Relaxed structures from a DFT study of the etch step (*O)3Si(OH) + HF(g) + HF(g) → (*O)3SiF + HF(g) + H2O(g) (HF replacing OH, with a second HF as the proton's relay) on amorphous SiO2 with 1.4 free OH per nm²

They can include metastable forms, forms that only their symmetry keeps from distorting, and reference structures, such as a clean host or a free molecule. Many lattices were held, and may come from another functional. Learned potentials proposed many of the starting structures, and made any amorphous part.

A slab (2 F, 10 H, 58 O and 29 Si atoms), relaxed in r2SCAN+rVV10 with the first 34 atoms held:
99
Lattice="12.0481 0 0 -0.1842 12.0409 0 0 0 27.5" pbc="T T F"
H 6.495 8.504 6
H 1.397 2.37 6.221
H 5.891 4.253 6.189
H 11.44 11.547 6.235
O 0.269 11.591 6.618
O 0.771 2.226 6.933
O 8.161 3.645 7.092
H 10.633 4.226 7.212
Si 6.606 3.958 7.436
Si 6.571 8.685 7.449
Si 0.771 0.764 7.654
O 7.192 10.182 7.743
H 2.94 4.14 7.884
Si 9.444 3.98 8.027
O 5.941 2.668 8.148
O 7.549 7.546 8.092
O 5.076 8.57 8.086
O 2.237 0.405 8.21
O 6.488 5.182 8.481
O 9.145 0.083 8.704
O 11.695 0.874 8.784
O 9.067 5.368 8.81
O 3.884 10.753 8.875
O 9.703 2.679 8.951
Si 7.654 6.183 8.968
Si 7.948 10.878 9
Si 3.326 0.06 9.347
Si 10.2 1.178 9.301
Si 4.285 9.267 9.312
O 8.806 9.659 9.647
O 2.968 8.441 9.835
O 6.863 11.426 10.101
O 5.329 9.28 10.562
O 2.308 11.819 10.685
Si 2.983 4.293 9.354
O 3.069 5.886 9.518
Si 5.344 2.505 9.636
O 4.485 1.142 9.653
O 4.337 3.698 10.009
O 1.747 3.641 10.205
O 6.599 2.644 10.645
O 7.393 6.404 10.553
Si 2.871 7.04 10.602
O 10.473 1.079 10.869
O 1.417 6.79 11.284
Si 9.11 9.523 11.278
O 9.176 3.248 11.545
O 4.099 7.119 11.667
O 10.529 10.161 11.723
Si 7.075 11.624 11.683
Si 7.739 2.517 11.76
Si 1.38 3.316 11.763
O 9.018 7.99 11.786
O 8.126 0.938 11.854
Si 10.463 2.299 11.923
O 11.819 3.164 11.891
Si 7.73 7.014 12.017
Si 5.048 8.424 11.956
O 7.958 10.339 12.085
Si 2.033 0.288 12.164
O 2.099 1.929 12.231
O 6.454 7.885 12.516
O 0.315 11.909 12.497
O 5.797 11.928 12.643
O 1.811 4.614 12.686
Si 1.238 6.154 12.767
O 4.297 9.39 13.002
Si 11.337 10.757 13.007
O 8.033 5.892 13.147
O 7.218 2.968 13.193
O 10.227 1.596 13.339
O 2.824 11.64 13.262
O 11.772 6.058 13.36
O 0.223 9.547 13.555
O 1.947 7.299 13.702
Si 3.614 10.437 14.027
O 10.262 11.328 14.141
Si 9.335 0.521 14.227
Si 6.266 0.079 14.281
O 7.7 11.716 14.311
Si 1.206 8.583 14.417
Si 7.54 2.647 14.757
Si 8.235 5.705 14.761
Si 11.389 6.373 14.919
O 2.469 9.561 14.873
O 4.857 11.173 14.864
O 6.261 1.575 14.992
O 9.804 6.122 15.085
O 8.829 1.745 15.246
O 7.854 4.169 15.277
O 0.078 7.782 15.361
O 7.28 6.748 15.524
H 11.917 4.35 15.748
O 0.057 5.275 15.944
H 7.495 6.854 16.463
H 11.471 5.52 17.375
H 9.449 6.21 18.049
F 8.552 6.508 17.989
F 10.966 5.695 18.177

A slab (2 F, 10 H, 58 O and 29 Si atoms), relaxed in r2SCAN+rVV10 with the first 34 atoms held:
99
Lattice="12.0481 0 0 -0.1842 12.0409 0 0 0 27.5" pbc="T T F"
H 6.495 8.504 6
H 1.397 2.37 6.221
H 5.891 4.253 6.189
H 11.44 11.547 6.235
O 0.269 11.591 6.618
O 0.771 2.226 6.933
O 8.161 3.645 7.092
H 10.633 4.226 7.212
Si 6.606 3.958 7.436
Si 6.571 8.685 7.449
Si 0.771 0.764 7.654
O 7.192 10.182 7.743
H 2.94 4.14 7.884
Si 9.444 3.98 8.027
O 5.941 2.668 8.148
O 7.549 7.546 8.092
O 5.076 8.57 8.086
O 2.237 0.405 8.21
O 6.488 5.182 8.481
O 9.145 0.083 8.704
O 11.695 0.874 8.784
O 9.067 5.368 8.81
O 3.884 10.753 8.875
O 9.703 2.679 8.951
Si 7.654 6.183 8.968
Si 7.948 10.878 9
Si 3.326 0.06 9.347
Si 10.2 1.178 9.301
Si 4.285 9.267 9.312
O 8.806 9.659 9.647
O 2.968 8.441 9.835
O 6.863 11.426 10.101
O 5.329 9.28 10.562
O 2.308 11.819 10.685
Si 2.997 4.309 9.356
O 3.115 5.902 9.492
Si 5.345 2.501 9.634
O 4.484 1.141 9.652
O 4.339 3.693 10.012
O 1.76 3.71 10.248
O 7.379 6.408 10.546
O 6.599 2.633 10.643
Si 2.881 7.034 10.595
O 10.476 1.079 10.869
O 1.42 6.734 11.248
Si 9.114 9.516 11.28
O 9.168 3.244 11.545
O 4.11 7.117 11.659
O 10.533 10.149 11.74
Si 7.079 11.619 11.682
Si 7.736 2.507 11.759
Si 1.361 3.341 11.783
O 9.013 7.983 11.781
O 8.134 0.93 11.852
Si 10.455 2.297 11.924
O 11.803 3.173 11.884
Si 7.731 6.998 12.011
Si 5.056 8.421 11.954
O 7.959 10.332 12.086
Si 2.034 0.296 12.164
O 2.082 1.945 12.235
O 6.46 7.88 12.526
O 0.324 11.9 12.505
O 5.803 11.93 12.643
O 1.723 4.624 12.782
Si 1.199 6.225 12.775
O 4.321 9.402 12.997
Si 11.347 10.745 13.024
O 8.025 5.861 13.119
O 7.207 2.947 13.19
O 10.231 1.591 13.339
O 2.85 11.664 13.253
O 11.794 6.204 13.459
O 2.026 7.368 13.61
O 0.227 9.548 13.596
Si 3.632 10.452 14.016
Si 9.341 0.52 14.229
O 10.265 11.325 14.15
Si 6.274 0.079 14.279
O 7.706 11.708 14.315
Si 1.259 8.585 14.414
H 0.878 4.414 14.548
Si 8.286 5.652 14.734
Si 7.531 2.638 14.756
O 2.505 9.587 14.87
O 4.876 11.169 14.866
O 6.257 1.566 15.002
O 9.85 5.998 14.973
Si 11.454 6.314 15.149
O 8.824 1.741 15.242
O 7.813 4.157 15.275
O 0.369 4.762 15.306
O 0.268 7.743 15.412
H 7.47 7.584 15.518
O 7.331 6.638 15.594
H 0.662 4.437 16.2
F 11.317 6.15 16.833
H 0.112 5.194 17.715
F 0.721 4.457 17.798

A slab (2 F, 10 H, 58 O and 29 Si atoms), relaxed in r2SCAN+rVV10 with the first 34 atoms held:
99
Lattice="12.0481 0 0 -0.1842 12.0409 0 0 0 27.5" pbc="T T F"
H 6.495 8.504 6
H 1.397 2.37 6.221
H 5.891 4.253 6.189
H 11.44 11.547 6.235
O 0.269 11.591 6.618
O 0.771 2.226 6.933
O 8.161 3.645 7.092
H 10.633 4.226 7.212
Si 6.606 3.958 7.436
Si 6.571 8.685 7.449
Si 0.771 0.764 7.654
O 7.192 10.182 7.743
H 2.94 4.14 7.884
Si 9.444 3.98 8.027
O 5.941 2.668 8.148
O 7.549 7.546 8.092
O 5.076 8.57 8.086
O 2.237 0.405 8.21
O 6.488 5.182 8.481
O 9.145 0.083 8.704
O 11.695 0.874 8.784
O 9.067 5.368 8.81
O 3.884 10.753 8.875
O 9.703 2.679 8.951
Si 7.654 6.183 8.968
Si 7.948 10.878 9
Si 3.326 0.06 9.347
Si 10.2 1.178 9.301
Si 4.285 9.267 9.312
O 8.806 9.659 9.647
O 2.968 8.441 9.835
O 6.863 11.426 10.101
O 5.329 9.28 10.562
O 2.308 11.819 10.685
Si 2.976 4.295 9.35
O 3.049 5.887 9.533
Si 5.339 2.51 9.635
O 4.484 1.144 9.654
O 4.334 3.705 10.004
O 1.739 3.613 10.171
O 6.593 2.655 10.647
O 7.392 6.412 10.551
Si 2.858 7.044 10.618
O 10.467 1.081 10.87
O 1.422 6.788 11.33
Si 9.114 9.539 11.278
O 9.178 3.258 11.531
Si 1.383 3.318 11.738
O 4.104 7.128 11.67
O 10.529 10.179 11.73
Si 7.074 11.636 11.681
Si 7.741 2.532 11.753
O 9.021 8.006 11.786
O 8.12 0.952 11.853
Si 10.465 2.311 11.915
O 11.822 3.168 11.872
Si 7.741 7.021 12.008
Si 5.051 8.428 11.96
O 7.958 10.35 12.088
Si 2.036 0.299 12.16
O 2.106 1.936 12.22
O 6.461 7.885 12.531
O 0.318 11.926 12.499
O 1.851 4.605 12.635
O 5.796 11.943 12.642
Si 1.3 6.141 12.829
O 4.322 9.4 13.02
Si 11.336 10.78 13.013
O 8.078 5.908 13.137
O 7.231 2.996 13.188
O 10.217 1.613 13.332
O 2.839 11.658 13.253
O 11.852 5.998 13.471
O 0.214 9.577 13.578
O 1.965 7.372 13.687
Si 3.622 10.459 14.027
O 10.258 11.349 14.146
Si 9.336 0.545 14.229
Si 6.268 0.105 14.277
O 7.699 11.734 14.317
Si 1.217 8.619 14.424
Si 7.547 2.672 14.751
Si 8.248 5.714 14.758
O 2.475 9.605 14.883
O 4.866 11.195 14.867
O 6.259 1.605 14.982
Si 11.39 6.406 14.976
H 3.056 4.181 15.125
O 2.902 5.13 15.131
O 9.791 6.207 15.092
O 8.825 1.764 15.247
O 7.863 4.193 15.279
H 7.151 7.575 15.361
O 0.101 7.813 15.381
O 7.221 6.645 15.585
F -0.08 5.356 16.04
H 2.941 5.394 16.061
H 1.161 5.775 17.15
F 1.94 6.007 17.613

A slab (2 F, 10 H, 58 O and 29 Si atoms), relaxed in r2SCAN+rVV10 with the first 34 atoms held:
99
Lattice="12.0481 0 0 -0.1842 12.0409 0 0 0 27.5" pbc="T T F"
H 6.495 8.504 6
H 1.397 2.37 6.221
H 5.891 4.253 6.189
H 11.44 11.547 6.235
O 0.269 11.591 6.618
O 0.771 2.226 6.933
O 8.161 3.645 7.092
H 10.633 4.226 7.212
Si 6.606 3.958 7.436
Si 6.571 8.685 7.449
Si 0.771 0.764 7.654
O 7.192 10.182 7.743
H 2.94 4.14 7.884
Si 9.444 3.98 8.027
O 5.941 2.668 8.148
O 7.549 7.546 8.092
O 5.076 8.57 8.086
O 2.237 0.405 8.21
O 6.488 5.182 8.481
O 9.145 0.083 8.704
O 11.695 0.874 8.784
O 9.067 5.368 8.81
O 3.884 10.753 8.875
O 9.703 2.679 8.951
Si 7.654 6.183 8.968
Si 7.948 10.878 9
Si 3.326 0.06 9.347
Si 10.2 1.178 9.301
Si 4.285 9.267 9.312
O 8.806 9.659 9.647
O 2.968 8.441 9.835
O 6.863 11.426 10.101
O 5.329 9.28 10.562
O 2.308 11.819 10.685
Si 3.014 4.275 9.36
O 3.09 5.871 9.522
Si 5.363 2.487 9.629
O 4.485 1.138 9.655
O 4.375 3.692 10.023
O 1.787 3.606 10.209
O 6.691 2.566 10.536
O 7.367 6.417 10.542
Si 2.879 7.033 10.594
O 10.403 1.052 10.88
O 1.418 6.78 11.263
Si 9.159 9.515 11.252
O 10.629 10.065 11.608
O 9.177 3.207 11.699
O 4.108 7.113 11.661
Si 7.111 11.611 11.694
Si 7.703 2.531 11.772
O 11.811 3.122 11.822
Si 1.368 3.274 11.752
O 9.022 7.987 11.768
O 8.079 0.96 12
Si 10.475 2.231 11.99
Si 7.726 7.034 11.988
Si 5.045 8.425 11.954
O 8.056 10.37 12.085
Si 2.033 0.253 12.174
O 2.08 1.895 12.256
O 6.463 7.911 12.521
O 0.337 11.819 12.491
O 1.767 4.586 12.679
Si 1.198 6.124 12.728
O 5.844 11.785 12.691
O 6.928 3.135 13.031
O 4.282 9.353 13.02
Si 11.32 10.679 12.954
O 8.037 5.915 13.109
O 11.715 6.064 13.294
O 2.836 11.614 13.274
O 10.436 1.502 13.406
O 0.176 9.456 13.566
O 1.928 7.226 13.7
Si 3.608 10.406 14.045
O 10.155 11.19 13.97
Si 6.29 0.029 14.319
Si 9.401 0.536 14.331
Si 1.182 8.514 14.408
O 7.72 11.718 14.529
Si 7.302 2.759 14.569
Si 8.15 5.721 14.725
O 6.132 1.591 14.863
O 8.668 1.989 14.858
Si 11.326 6.283 14.866
O 2.443 9.505 14.866
O 4.856 11.121 14.899
O 9.741 6.057 15.074
O 7.562 4.262 15.203
O 0.084 7.643 15.368
H 7.403 7.712 15.425
O 7.242 6.774 15.552
O 11.931 5.004 15.768
F 10.345 0.683 15.907
H 10.558 1.666 16.105
H 11.318 3.716 16.14
H 0.801 5.068 16.052
F 10.987 2.872 16.567

A slab (2 F, 10 H, 58 O and 29 Si atoms), relaxed in r2SCAN+rVV10 with the first 34 atoms held:
99
Lattice="12.0481 0 0 -0.1842 12.0409 0 0 0 27.5" pbc="T T F"
H 6.495 8.504 6
H 1.397 2.37 6.221
H 5.891 4.253 6.189
H 11.44 11.547 6.235
O 0.269 11.591 6.618
O 0.771 2.226 6.933
O 8.161 3.645 7.092
H 10.633 4.226 7.212
Si 6.606 3.958 7.436
Si 6.571 8.685 7.449
Si 0.771 0.764 7.654
O 7.192 10.182 7.743
H 2.94 4.14 7.884
Si 9.444 3.98 8.027
O 5.941 2.668 8.148
O 7.549 7.546 8.092
O 5.076 8.57 8.086
O 2.237 0.405 8.21
O 6.488 5.182 8.481
O 9.145 0.083 8.704
O 11.695 0.874 8.784
O 9.067 5.368 8.81
O 3.884 10.753 8.875
O 9.703 2.679 8.951
Si 7.654 6.183 8.968
Si 7.948 10.878 9
Si 3.326 0.06 9.347
Si 10.2 1.178 9.301
Si 4.285 9.267 9.312
O 8.806 9.659 9.647
O 2.968 8.441 9.835
O 6.863 11.426 10.101
O 5.329 9.28 10.562
O 2.308 11.819 10.685
Si 2.982 4.293 9.354
O 3.07 5.886 9.518
Si 5.344 2.505 9.636
O 4.485 1.142 9.653
O 4.337 3.698 10.008
O 1.747 3.641 10.205
O 6.598 2.645 10.646
O 7.394 6.405 10.553
Si 2.871 7.04 10.602
O 10.473 1.08 10.869
O 1.417 6.79 11.284
Si 9.11 9.523 11.278
O 9.177 3.248 11.544
O 4.099 7.12 11.668
O 10.529 10.162 11.724
Si 7.075 11.625 11.683
Si 7.74 2.517 11.759
Si 1.38 3.316 11.764
O 9.018 7.991 11.787
O 8.127 0.939 11.852
Si 10.463 2.3 11.923
O 11.819 3.164 11.892
Si 7.73 7.014 12.017
Si 5.049 8.424 11.956
O 7.958 10.339 12.085
Si 2.033 0.289 12.164
O 2.1 1.929 12.231
O 6.454 7.885 12.516
O 0.316 11.91 12.497
O 5.797 11.93 12.644
O 1.813 4.615 12.685
Si 1.24 6.153 12.767
O 4.299 9.391 13.003
Si 11.338 10.757 13.007
O 8.033 5.893 13.148
O 7.222 2.967 13.194
O 10.226 1.597 13.339
O 2.825 11.64 13.262
O 11.774 6.059 13.361
O 0.225 9.547 13.553
O 1.949 7.299 13.702
Si 3.615 10.438 14.027
O 10.264 11.328 14.142
Si 9.337 0.521 14.228
Si 6.267 0.081 14.281
O 7.702 11.718 14.311
Si 1.208 8.584 14.416
Si 7.542 2.648 14.758
Si 8.238 5.706 14.763
Si 11.392 6.373 14.92
O 2.471 9.561 14.873
O 4.858 11.174 14.864
O 6.263 1.575 14.995
O 9.807 6.117 15.083
O 8.831 1.746 15.248
O 7.854 4.171 15.278
O 0.08 7.783 15.36
O 7.284 6.755 15.521
H 11.875 4.362 15.806
O 0.064 5.286 15.951
H 7.494 6.859 16.46
H 11.571 5.648 17.398
F 8.612 6.411 17.968
H 9.54 6.243 18.055
F 11.107 5.92 18.199

A slab (1 F, 7 H, 57 O and 29 Si atoms), relaxed in r2SCAN+rVV10 with the first 34 atoms held:
94
Lattice="12.0481 0 0 -0.1842 12.0409 0 0 0 27.5" pbc="T T F"
H 6.495 8.504 6
H 1.397 2.37 6.221
H 5.891 4.253 6.189
H 11.44 11.547 6.236
O 0.269 11.59 6.618
O 0.771 2.226 6.933
O 8.161 3.645 7.092
H 10.634 4.226 7.212
Si 6.606 3.958 7.436
Si 6.571 8.685 7.449
Si 0.771 0.764 7.654
O 7.192 10.182 7.744
H 2.94 4.14 7.884
Si 9.444 3.98 8.027
O 5.941 2.668 8.148
O 7.549 7.546 8.092
O 5.076 8.57 8.086
O 2.237 0.405 8.21
O 6.488 5.182 8.481
O 9.145 0.083 8.704
O 11.695 0.874 8.784
O 9.067 5.368 8.81
O 3.884 10.753 8.875
O 9.703 2.679 8.951
Si 7.654 6.183 8.968
Si 7.948 10.878 9
Si 3.326 0.06 9.346
Si 10.2 1.178 9.301
Si 4.285 9.267 9.312
O 8.806 9.659 9.647
O 2.968 8.441 9.835
O 6.863 11.426 10.101
O 5.329 9.28 10.562
O 2.308 11.819 10.685
Si 2.98 4.292 9.355
O 3.068 5.886 9.521
Si 5.342 2.505 9.635
O 4.486 1.141 9.652
O 4.336 3.698 10.008
O 1.746 3.64 10.205
O 6.597 2.642 10.645
O 7.394 6.404 10.553
Si 2.867 7.04 10.604
O 10.461 1.074 10.87
O 1.41 6.801 11.28
Si 9.112 9.529 11.276
O 9.172 3.245 11.544
O 4.101 7.119 11.666
O 10.528 10.169 11.723
Si 7.07 11.623 11.683
Si 7.735 2.519 11.761
Si 1.372 3.319 11.765
O 9.02 7.996 11.785
O 8.115 0.938 11.866
Si 10.459 2.295 11.923
O 11.812 3.157 11.876
Si 7.742 7.009 12.013
Si 5.052 8.419 11.956
O 7.955 10.338 12.086
Si 2.031 0.293 12.163
O 2.099 1.933 12.229
O 6.459 7.873 12.527
O 0.314 11.915 12.498
O 5.79 11.921 12.643
O 1.788 4.625 12.678
Si 1.213 6.162 12.762
O 4.313 9.384 13.013
Si 11.336 10.762 13.009
O 8.075 5.898 13.146
O 7.213 2.982 13.19
O 10.219 1.587 13.335
O 11.743 6.101 13.343
O 2.826 11.636 13.255
O 0.222 9.553 13.554
O 1.938 7.299 13.697
Si 3.61 10.435 14.025
O 10.253 11.323 14.143
Si 9.33 0.52 14.227
Si 6.259 0.08 14.279
O 7.692 11.706 14.321
Si 1.199 8.581 14.416
Si 7.533 2.65 14.752
Si 8.248 5.691 14.768
Si 11.382 6.374 14.919
O 2.469 9.557 14.87
O 4.856 11.167 14.866
O 6.252 1.578 14.983
O 9.789 6.172 15.112
O 8.815 1.744 15.239
O 7.843 4.172 15.279
O 0.073 7.788 15.362
H 7.284 7.578 15.492
O 7.222 6.625 15.597
F 0.025 5.252 15.792
